Relaxed surfaces of ScPd2Ga (Fm-3m)

Miller indices refer to the conventional cell with roughly a = 6.3 Å. A slab's termination, or an adsorbate's site, needn't be the most stable one. Unless it was free, the lattice is the bulk crystal's, which may come from another functional.

A (110) slab (6 Ga, 12 Pd and 6 Sc atoms), relaxed in r2SCAN+rVV10:
24
Lattice="4.4624 0 0 0 6.3108 0 0 0 26.056" pbc="T T F"
Sc 0 0 7.391
Ga 0 3.155 7.487
Pd 2.231 1.681 7.581
Pd 2.231 4.63 7.581
Ga 2.231 0 9.599
Pd 0 1.532 9.68
Sc 2.231 3.155 9.731
Pd 0 4.778 9.68
Sc 0 0 11.945
Pd 2.231 1.548 11.91
Ga 0 3.155 11.899
Pd 2.231 4.763 11.91
Pd 0 1.607 14.146
Sc 2.231 3.155 14.111
Pd 0 4.703 14.146
Ga 2.231 0 14.157
Sc 0 0 16.325
Pd 2.231 1.623 16.376
Pd 2.231 4.688 16.376
Ga 0 3.155 16.457
Pd 0 1.474 18.475
Pd 0 4.837 18.475
Ga 2.231 0 18.569
Sc 2.231 3.155 18.665

A (110) slab with Ga4Pd4 beyond the crystal's formula (12 Ga, 20 Pd and 8 Sc atoms), relaxed in r2SCAN+rVV10:
40
Lattice="6.3108 0 0 0 8.9248 0 0 0 23.8248" pbc="T T F"
Ga 0 0 7.405
Sc 0 4.462 7.364
Ga 3.155 0 7.531
Pd 1.551 2.13 7.596
Pd 4.76 2.13 7.596
Ga 3.155 4.462 7.569
Pd 1.551 6.795 7.596
Pd 4.76 6.795 7.596
Pd 1.55 0 9.724
Pd 4.761 0 9.724
Ga 0 2.234 9.677
Sc 3.155 2.236 9.691
Pd 1.512 4.462 9.656
Pd 4.799 4.462 9.656
Ga 0 6.691 9.677
Sc 3.155 6.689 9.691
Sc 0 0 11.912
Ga 3.155 0 11.912
Pd 1.562 2.258 11.912
Pd 4.749 2.258 11.912
Sc 0 4.462 11.912
Ga 3.155 4.462 11.912
Pd 1.562 6.667 11.912
Pd 4.749 6.667 11.912
Pd 1.55 0 14.101
Pd 4.761 0 14.101
Ga 0 2.234 14.148
Sc 3.155 2.236 14.134
Ga 0 6.691 14.148
Sc 3.155 6.689 14.134
Pd 1.512 4.462 14.169
Pd 4.799 4.462 14.169
Pd 1.551 2.13 16.229
Pd 4.76 2.13 16.229
Pd 1.551 6.795 16.229
Pd 4.76 6.795 16.229
Ga 3.155 0 16.294
Ga 3.155 4.462 16.256
Ga 0 0 16.42
Sc 0 4.462 16.461

A (110) slab with Ga3Sc beyond the crystal's formula (12 Ga, 18 Pd and 10 Sc atoms), relaxed in r2SCAN+rVV10:
40
Lattice="4.4624 0 0 0 12.6216 0 0 0 23.8248" pbc="T T F"
Ga 2.231 4.409 6.918
Sc 0 6.241 7.364
Sc 0 12.579 7.362
Ga 0 3.124 7.505
Ga 0 9.446 7.508
Pd 2.231 1.643 7.567
Pd 2.231 7.985 7.638
Pd 2.231 10.932 7.589
Ga 2.231 6.269 9.608
Ga 2.231 12.616 9.588
Pd 0 1.529 9.651
Sc 2.231 3.18 9.698
Pd 0 4.788 9.679
Pd 0 7.81 9.666
Pd 0 11.081 9.686
Sc 2.231 9.445 9.768
Sc 0 0.024 11.905
Pd 2.231 1.593 11.885
Ga 0 3.155 11.912
Pd 2.231 4.718 11.94
Sc 0 6.286 11.919
Pd 2.231 7.806 11.935
Ga 0 9.466 11.912
Pd 2.231 11.126 11.89
Pd 0 1.523 14.145
Sc 2.231 3.131 14.127
Pd 0 7.852 14.139
Sc 2.231 9.488 14.056
Ga 2.231 0.042 14.216
Pd 0 4.782 14.174
Ga 2.231 6.316 14.237
Pd 0 11.123 14.159
Pd 2.231 8 16.236
Pd 2.231 10.947 16.187
Ga 0 3.187 16.32
Pd 2.231 4.668 16.257
Ga 0 9.487 16.317
Sc 0 0.07 16.461
Sc 0 6.353 16.463
Ga 2.231 1.902 16.907

A (110) slab with Pd4Sc4 beyond the crystal's formula (8 Ga, 20 Pd and 12 Sc atoms), relaxed in r2SCAN+rVV10:
40
Lattice="4.4624 0 0 0 12.6216 0 0 0 23.8248" pbc="T T F"
Sc 0 3.155 7.076
Sc 0 6.445 7.336
Sc 0 12.487 7.336
Pd 2.231 1.539 7.516
Pd 2.231 4.772 7.516
Ga 0 9.466 7.619
Pd 2.231 8.029 7.684
Pd 2.231 10.903 7.684
Pd 0 1.603 9.507
Pd 0 4.708 9.507
Ga 2.231 0.058 9.625
Ga 2.231 6.253 9.625
Sc 2.231 3.155 9.655
Pd 0 7.8 9.767
Pd 0 11.132 9.767
Sc 2.231 9.466 9.882
Sc 0 0.16 11.912
Pd 2.231 1.671 11.912
Ga 0 3.155 11.912
Pd 2.231 4.64 11.912
Sc 0 6.151 11.912
Pd 2.231 7.659 11.912
Ga 0 9.466 11.912
Pd 2.231 11.273 11.912
Sc 2.231 9.466 13.943
Pd 0 7.8 14.058
Pd 0 11.132 14.058
Ga 2.231 0.058 14.2
Sc 2.231 3.155 14.17
Ga 2.231 6.253 14.2
Pd 0 1.603 14.318
Pd 0 4.708 14.318
Pd 2.231 8.029 16.14
Pd 2.231 10.903 16.14
Ga 0 9.466 16.206
Pd 2.231 1.539 16.309
Pd 2.231 4.772 16.309
Sc 0 6.445 16.489
Sc 0 12.487 16.489
Sc 0 3.155 16.749

A (110) slab with GaSc beyond the crystal's formula (10 Ga, 18 Pd and 10 Sc atoms), relaxed in r2SCAN+rVV10:
38
Lattice="7.7291 0 0 2.5764 7.2871 0 0 0 23.8248" pbc="T T F"
Sc 5.067 3.65 7.444
Sc 2.554 7.204 7.444
Ga 2.536 1.699 7.482
Pd 7.662 2.685 7.527
Ga 7.6 5.468 7.482
Pd 5.042 0.832 7.643
Pd 5.215 6.42 7.712
Sc 1.445 3.755 9.35
Ga 6.433 1.816 9.634
Pd 1.249 0.962 9.674
Pd 3.916 2.733 9.677
Pd 6.476 4.5 9.674
Ga 3.917 5.503 9.679
Pd 9.035 6.425 9.677
Sc 6.432 7.281 9.872
Pd 7.912 2.862 11.605
Pd 2.641 4.6 11.756
Sc 7.669 0.085 11.912
Ga 2.576 1.822 11.912
Sc 5.213 3.559 11.912
Ga 7.729 5.465 11.912
Pd 5.088 6.33 12.069
Pd 4.969 0.781 12.22
Sc 1.297 3.65 13.953
Pd 1.236 0.91 14.148
Pd 6.423 4.506 14.148
Ga 3.812 5.428 14.146
Ga 6.449 1.827 14.19
Pd 3.904 2.682 14.15
Pd 8.983 6.431 14.15
Sc 6.284 7.176 14.475
Pd 2.514 4.511 16.113
Pd 7.84 2.811 16.182
Pd 5.22 0.958 16.298
Ga 2.617 1.945 16.342
Ga 7.859 5.462 16.342
Sc 5.175 3.726 16.381
Sc 2.662 7.28 16.381

A (110) slab with Ga6Sc2 beyond the crystal's formula (14 Ga, 16 Pd and 10 Sc atoms), relaxed in r2SCAN+rVV10:
40
Lattice="7.7291 0 0 2.5764 7.2871 0 0 0 23.8248" pbc="T T F"
Ga 2.19 4.281 6.853
Ga 5.539 6.65 6.853
Sc 5.028 3.82 7.374
Sc 2.701 7.11 7.374
Ga 2.576 1.822 7.526
Ga 7.729 5.465 7.526
Pd 5.176 0.927 7.61
Pd 7.706 2.716 7.61
Ga 3.865 5.465 9.636
Pd 1.244 0.895 9.699
Ga 6.441 1.822 9.655
Pd 3.908 2.748 9.699
Sc 1.319 3.666 9.679
Pd 6.411 4.518 9.699
Pd 9.047 6.412 9.699
Sc 6.41 7.265 9.679
Sc 7.71 0.027 11.912
Pd 5.108 0.879 11.912
Ga 2.576 1.822 11.912
Pd 7.774 2.764 11.912
Sc 5.171 3.617 11.912
Pd 2.614 4.581 11.912
Ga 7.729 5.465 11.912
Pd 5.115 6.35 11.912
Pd 1.244 0.895 14.126
Pd 3.908 2.748 14.126
Sc 1.319 3.666 14.145
Pd 6.411 4.518 14.126
Pd 9.047 6.412 14.126
Sc 6.41 7.265 14.145
Ga 6.441 1.822 14.17
Ga 3.865 5.465 14.189
Pd 5.176 0.927 16.215
Pd 7.706 2.716 16.215
Ga 2.576 1.822 16.299
Ga 7.729 5.465 16.299
Sc 5.028 3.82 16.45
Sc 2.701 7.11 16.45
Ga 2.19 4.281 16.972
Ga 5.539 6.65 16.972

A (110) slab with Ga4Pd4 beyond the crystal's formula (8 Ga, 12 Pd and 4 Sc atoms), relaxed in r2SCAN+rVV10:
24
Lattice="4.4624 0 0 0 6.3108 0 0 0 26.056" pbc="T T F"
Ga 0 0 7.416
Pd 2.231 1.497 7.61
Ga 0 3.155 7.588
Pd 2.231 4.814 7.61
Ga 2.231 0 9.736
Pd 0 1.506 9.671
Sc 2.231 3.155 9.677
Pd 0 4.805 9.671
Ga 0 3.155 11.85
Sc 0 0 11.932
Pd 2.231 1.57 11.928
Pd 2.231 4.741 11.928
Pd 0 1.585 14.128
Sc 2.231 3.155 14.124
Pd 0 4.725 14.128
Ga 2.231 0 14.206
Ga 0 3.155 16.32
Sc 0 0 16.379
Pd 2.231 1.65 16.385
Pd 2.231 4.661 16.385
Pd 0 1.659 18.446
Pd 0 4.652 18.446
Ga 2.231 0 18.468
Ga 2.231 3.155 18.64

A (110) slab with Ga9Sc3 beyond the crystal's formula (16 Ga, 14 Pd and 10 Sc atoms), relaxed in r2SCAN+rVV10:
40
Lattice="4.4624 0 0 0 12.6216 0 0 0 23.8248" pbc="T T F"
Ga 2.231 3.853 6.667
Sc 0 5.722 6.951
Ga 2.231 10.836 6.975
Ga 2.231 7.596 7.247
Ga 0 2.848 7.541
Sc 0 12.46 7.488
Ga 0 9.61 7.612
Pd 2.231 1.382 7.685
Pd 0 7.447 8.9
Pd 0 4.673 9.539
Sc 2.231 9.253 9.639
Sc 2.231 3.118 9.681
Ga 2.231 6.275 9.731
Ga 2.231 12.485 9.739
Pd 0 1.44 9.842
Pd 0 11.027 9.844
Sc 0 6.418 11.67
Pd 2.231 10.931 11.794
Pd 2.231 1.569 11.944
Ga 0 3.155 11.912
Pd 2.231 4.742 11.88
Ga 0 9.466 11.912
Pd 2.231 8.001 12.031
Sc 0 12.514 12.155
Pd 0 4.871 13.983
Pd 0 7.906 13.981
Ga 2.231 0.036 14.093
Sc 2.231 3.193 14.143
Ga 2.231 6.447 14.086
Sc 2.231 9.679 14.186
Pd 0 1.637 14.286
Pd 0 11.486 14.924
Pd 2.231 4.929 16.14
Ga 0 9.322 16.213
Ga 0 3.463 16.284
Sc 0 6.472 16.337
Ga 2.231 11.336 16.578
Ga 2.231 8.096 16.849
Sc 0 0.589 16.873
Ga 2.231 2.458 17.158
